Relaxed structures: Co7Ga

In Co7Ga, one Ga atom in 4 was replaced by Al, Si or Zn. All runs used one cell of 32 atoms, in which the atoms and the lattice relaxed.

Co7Ga (Fm-3m), spin-polarized, relaxed in r2SCAN+rVV10:
{"group": "Fm-3m", "cell": {"a": 7.075}, "sites": [["Co", "4a", 0, 0, 0], ["Co", "24d", 0, 0.25, 0.25], ["Ga", "4b", 0, 0, 0.5]]}

Al substituting for Ga in Co7Ga (Fm-3m), 1 in 4, spin-polarized, relaxed in r2SCAN:
{"group": "Pm-3m", "cell": {"a": 7.095}, "sites": [["Al", "1b", 0.5, 0.5, 0.5], ["Co", "1a", 0, 0, 0], ["Co", "3c", 0, 0.5, 0.5], ["Co", "12i", 0, 0.25, 0.25], ["Co", "12j", 0.2502, 0.2502, 0.5], ["Ga", "3d", 0, 0, 0.5]]}

Al substituting for Ga in Co7Ga (Fm-3m), 1 in 4, spin-polarized, relaxed in PBEsol:
{"group": "Pm-3m", "cell": {"a": 6.99}, "sites": [["Al", "1b", 0.5, 0.5, 0.5], ["Co", "1a", 0, 0, 0], ["Co", "3c", 0, 0.5, 0.5], ["Co", "12i", 0, 0.2501, 0.2501], ["Co", "12j", 0.2503, 0.2503, 0.5], ["Ga", "3d", 0, 0, 0.5]]}

Al substituting for Ga in Co7Ga (Fm-3m), 1 in 4, spin-polarized, relaxed in r2SCAN+rVV10:
{"group": "Pm-3m", "cell": {"a": 7.071}, "sites": [["Al", "1b", 0.5, 0.5, 0.5], ["Co", "1a", 0, 0, 0], ["Co", "3c", 0, 0.5, 0.5], ["Co", "12i", 0, 0.25, 0.25], ["Co", "12j", 0.2502, 0.2502, 0.5], ["Ga", "3d", 0, 0, 0.5]]}

Si substituting for Ga in Co7Ga (Fm-3m), 1 in 4, spin-polarized, relaxed in r2SCAN:
{"group": "Pm-3m", "cell": {"a": 7.078}, "sites": [["Co", "1a", 0, 0, 0], ["Co", "3c", 0, 0.5, 0.5], ["Co", "12i", 0, 0.2508, 0.2508], ["Co", "12j", 0.2535, 0.2535, 0.5], ["Ga", "3d", 0, 0, 0.5], ["Si", "1b", 0.5, 0.5, 0.5]]}

Si substituting for Ga in Co7Ga (Fm-3m), 1 in 4, spin-polarized, relaxed in PBEsol:
{"group": "Pm-3m", "cell": {"a": 6.975}, "sites": [["Co", "1a", 0, 0, 0], ["Co", "3c", 0, 0.5, 0.5], ["Co", "12i", 0, 0.2502, 0.2502], ["Co", "12j", 0.2533, 0.2533, 0.5], ["Ga", "3d", 0, 0, 0.5], ["Si", "1b", 0.5, 0.5, 0.5]]}

Si substituting for Ga in Co7Ga (Fm-3m), 1 in 4, spin-polarized, relaxed in r2SCAN+rVV10:
{"group": "Pm-3m", "cell": {"a": 7.053}, "sites": [["Co", "1a", 0, 0, 0], ["Co", "3c", 0, 0.5, 0.5], ["Co", "12i", 0, 0.2508, 0.2508], ["Co", "12j", 0.2534, 0.2534, 0.5], ["Ga", "3d", 0, 0, 0.5], ["Si", "1b", 0.5, 0.5, 0.5]]}

Zn substituting for Ga in Co7Ga (Fm-3m), 1 in 4, spin-polarized, relaxed in r2SCAN:
{"group": "Pm-3m", "cell": {"a": 7.098}, "sites": [["Co", "1a", 0, 0, 0], ["Co", "3c", 0, 0.5, 0.5], ["Co", "12i", 0, 0.2503, 0.2503], ["Co", "12j", 0.2507, 0.2507, 0.5], ["Ga", "3d", 0, 0, 0.5], ["Zn", "1b", 0.5, 0.5, 0.5]]}

Zn substituting for Ga in Co7Ga (Fm-3m), 1 in 4, spin-polarized, relaxed in PBEsol:
{"group": "Pm-3m", "cell": {"a": 6.992}, "sites": [["Co", "1a", 0, 0, 0], ["Co", "3c", 0, 0.5, 0.5], ["Co", "12i", 0, 0.2502, 0.2502], ["Co", "12j", 0.2506, 0.2506, 0.5], ["Ga", "3d", 0, 0, 0.5], ["Zn", "1b", 0.5, 0.5, 0.5]]}

Zn substituting for Ga in Co7Ga (Fm-3m), 1 in 4, spin-polarized, relaxed in r2SCAN+rVV10:
{"group": "Pm-3m", "cell": {"a": 7.073}, "sites": [["Co", "1a", 0, 0, 0], ["Co", "3c", 0, 0.5, 0.5], ["Co", "12i", 0, 0.2502, 0.2502], ["Co", "12j", 0.2508, 0.2508, 0.5], ["Ga", "3d", 0, 0, 0.5], ["Zn", "1b", 0.5, 0.5, 0.5]]}
